Relaxed structures: RbCuMnTe2

A uniaxial stress strained RbCuMnTe2 along [001]. Positive strain is tensile. The atoms and the rest of the lattice relaxed, so that the only stress is the imposed one.

RbCuMnTe2 (I-4m2), spin-polarized, relaxed in HSE06 (VASP):
{"group": "I-4m2", "cell": {"a": 4.412, "c": 15.429}, "sites": [["Cu", "2c", 0, 0.5, 0.25], ["Mn", "2d", 0, 0.5, 0.75], ["Rb", "2a", 0, 0, 0], ["Te", "4e", 0, 0, 0.3557]]}

RbCuMnTe2 (I-4m2), spin-polarized, relaxed in SCAN+rVV10 (VASP):
{"group": "I-4m2", "cell": {"a": 4.31, "c": 15.221}, "sites": [["Cu", "2c", 0, 0.5, 0.25], ["Mn", "2d", 0, 0.5, 0.75], ["Rb", "2a", 0, 0, 0], ["Te", "4e", 0, 0, 0.3563]]}

RbCuMnTe2 (I-4m2), -2.4% uniaxial strain along [001], spin-polarized, relaxed in HSE06 (VASP):
{"group": "I-4m2", "cell": {"a": 4.435, "c": 15.06}, "sites": [["Cu", "2c", 0, 0.5, 0.25], ["Mn", "2d", 0, 0.5, 0.75], ["Rb", "2a", 0, 0, 0], ["Te", "4e", 0, 0, 0.3569]]}

RbCuMnTe2 (I-4m2), -2.4% uniaxial strain along [001], spin-polarized, relaxed in PBEsol (VASP):
{"group": "I-4m2", "cell": {"a": 4.3, "c": 14.738}, "sites": [["Cu", "2c", 0, 0.5, 0.25], ["Mn", "2d", 0, 0.5, 0.75], ["Rb", "2a", 0, 0, 0], ["Te", "4e", 0, 0, 0.3581]]}

RbCuMnTe2 (I-4m2), -2.4% uniaxial strain along [001], spin-polarized, relaxed in r2SCAN (VASP):
{"group": "I-4m2", "cell": {"a": 4.391, "c": 15.013}, "sites": [["Cu", "2c", 0, 0.5, 0.25], ["Mn", "2d", 0, 0.5, 0.75], ["Rb", "2a", 0, 0, 0], ["Te", "4e", 0, 0, 0.3568]]}

RbCuMnTe2 (I-4m2), -2.4% uniaxial strain along [001], spin-polarized, relaxed in SCAN+rVV10 (VASP):
{"group": "I-4m2", "cell": {"a": 4.334, "c": 14.855}, "sites": [["Cu", "2c", 0, 0.5, 0.25], ["Mn", "2d", 0, 0.5, 0.75], ["Rb", "2a", 0, 0, 0], ["Te", "4e", 0, 0, 0.3575]]}

RbCuMnTe2 (I-4m2), -1.2% uniaxial strain along [001], spin-polarized, relaxed in HSE06 (VASP):
{"group": "I-4m2", "cell": {"a": 4.423, "c": 15.245}, "sites": [["Cu", "2c", 0, 0.5, 0.25], ["Mn", "2d", 0, 0.5, 0.75], ["Rb", "2a", 0, 0, 0], ["Te", "4e", 0, 0, 0.3563]]}

RbCuMnTe2 (I-4m2), -1.2% uniaxial strain along [001], spin-polarized, relaxed in PBEsol (VASP):
{"group": "I-4m2", "cell": {"a": 4.286, "c": 14.919}, "sites": [["Cu", "2c", 0, 0.5, 0.25], ["Mn", "2d", 0, 0.5, 0.75], ["Rb", "2a", 0, 0, 0], ["Te", "4e", 0, 0, 0.3575]]}

RbCuMnTe2 (I-4m2), -1.2% uniaxial strain along [001], spin-polarized, relaxed in r2SCAN (VASP):
{"group": "I-4m2", "cell": {"a": 4.378, "c": 15.197}, "sites": [["Cu", "2c", 0, 0.5, 0.25], ["Mn", "2d", 0, 0.5, 0.75], ["Rb", "2a", 0, 0, 0], ["Te", "4e", 0, 0, 0.3562]]}

RbCuMnTe2 (I-4m2), -1.2% uniaxial strain along [001], spin-polarized, relaxed in SCAN+rVV10 (VASP):
{"group": "I-4m2", "cell": {"a": 4.32, "c": 15.037}, "sites": [["Cu", "2c", 0, 0.5, 0.25], ["Mn", "2d", 0, 0.5, 0.75], ["Rb", "2a", 0, 0, 0], ["Te", "4e", 0, 0, 0.357]]}

RbCuMnTe2 (I-4m2), +1.2% uniaxial strain along [001], spin-polarized, relaxed in HSE06 (VASP):
{"group": "I-4m2", "cell": {"a": 4.402, "c": 15.616}, "sites": [["Cu", "2c", 0, 0.5, 0.25], ["Mn", "2d", 0, 0.5, 0.75], ["Rb", "2a", 0, 0, 0], ["Te", "4e", 0, 0, 0.355]]}

RbCuMnTe2 (I-4m2), +1.2% uniaxial strain along [001], spin-polarized, relaxed in PBEsol (VASP):
{"group": "I-4m2", "cell": {"a": 4.261, "c": 15.281}, "sites": [["Cu", "2c", 0, 0.5, 0.25], ["Mn", "2d", 0, 0.5, 0.75], ["Rb", "2a", 0, 0, 0], ["Te", "4e", 0, 0, 0.3563]]}

RbCuMnTe2 (I-4m2), +1.2% uniaxial strain along [001], spin-polarized, relaxed in r2SCAN (VASP):
{"group": "I-4m2", "cell": {"a": 4.354, "c": 15.566}, "sites": [["Cu", "2c", 0, 0.5, 0.25], ["Mn", "2d", 0, 0.5, 0.75], ["Rb", "2a", 0, 0, 0], ["Te", "4e", 0, 0, 0.355]]}

RbCuMnTe2 (I-4m2), +1.2% uniaxial strain along [001], spin-polarized, relaxed in SCAN+rVV10 (VASP):
{"group": "I-4m2", "cell": {"a": 4.299, "c": 15.403}, "sites": [["Cu", "2c", 0, 0.5, 0.25], ["Mn", "2d", 0, 0.5, 0.75], ["Rb", "2a", 0, 0, 0], ["Te", "4e", 0, 0, 0.3557]]}

RbCuMnTe2 (I-4m2), +2.4% uniaxial strain along [001], spin-polarized, relaxed in HSE06 (VASP):
{"group": "I-4m2", "cell": {"a": 4.392, "c": 15.801}, "sites": [["Cu", "2c", 0, 0.5, 0.25], ["Mn", "2d", 0, 0.5, 0.75], ["Rb", "2a", 0, 0, 0], ["Te", "4e", 0, 0, 0.3544]]}

RbCuMnTe2 (I-4m2), +2.4% uniaxial strain along [001], spin-polarized, relaxed in PBEsol (VASP):
{"group": "I-4m2", "cell": {"a": 4.249, "c": 15.463}, "sites": [["Cu", "2c", 0, 0.5, 0.25], ["Mn", "2d", 0, 0.5, 0.75], ["Rb", "2a", 0, 0, 0], ["Te", "4e", 0, 0, 0.3556]]}

RbCuMnTe2 (I-4m2), +2.4% uniaxial strain along [001], spin-polarized, relaxed in r2SCAN (VASP):
{"group": "I-4m2", "cell": {"a": 4.343, "c": 15.751}, "sites": [["Cu", "2c", 0, 0.5, 0.25], ["Mn", "2d", 0, 0.5, 0.75], ["Rb", "2a", 0, 0, 0], ["Te", "4e", 0, 0, 0.3544]]}

RbCuMnTe2 (I-4m2), +2.4% uniaxial strain along [001], spin-polarized, relaxed in SCAN+rVV10 (VASP):
{"group": "I-4m2", "cell": {"a": 4.28, "c": 15.585}, "sites": [["Cu", "2c", 0, 0.5, 0.25], ["Mn", "2d", 0, 0.5, 0.75], ["Rb", "2a", 0, 0, 0], ["Te", "4e", 0, 0, 0.3553]]}

RbCuMnTe2 (I-4m2), +2.4% uniaxial strain along [001], other dimensions held, spin-polarized, relaxed in HSE06 (VASP):
{"group": "I-4m2", "cell": {"a": 4.412, "c": 15.801}, "sites": [["Cu", "2c", 0, 0.5, 0.25], ["Mn", "2d", 0, 0.5, 0.75], ["Rb", "2a", 0, 0, 0], ["Te", "4e", 0, 0, 0.3539]]}

RbCuMnTe2 (I-4m2), +2.4% uniaxial strain along [001], other dimensions held, spin-polarized, relaxed in PBEsol (VASP):
{"group": "I-4m2", "cell": {"a": 4.273, "c": 15.463}, "sites": [["Cu", "2c", 0, 0.5, 0.25], ["Mn", "2d", 0, 0.5, 0.75], ["Rb", "2a", 0, 0, 0], ["Te", "4e", 0, 0, 0.3551]]}

RbCuMnTe2 (I-4m2), +2.4% uniaxial strain along [001], other dimensions held, spin-polarized, relaxed in r2SCAN (VASP):
{"group": "I-4m2", "cell": {"a": 4.366, "c": 15.751}, "sites": [["Cu", "2c", 0, 0.5, 0.25], ["Mn", "2d", 0, 0.5, 0.75], ["Rb", "2a", 0, 0, 0], ["Te", "4e", 0, 0, 0.3539]]}

RbCuMnTe2 (I-4m2), +2.4% uniaxial strain along [001], other dimensions held, spin-polarized, relaxed in SCAN+rVV10 (VASP):
{"group": "I-4m2", "cell": {"a": 4.31, "c": 15.585}, "sites": [["Cu", "2c", 0, 0.5, 0.25], ["Mn", "2d", 0, 0.5, 0.75], ["Rb", "2a", 0, 0, 0], ["Te", "4e", 0, 0, 0.3546]]}
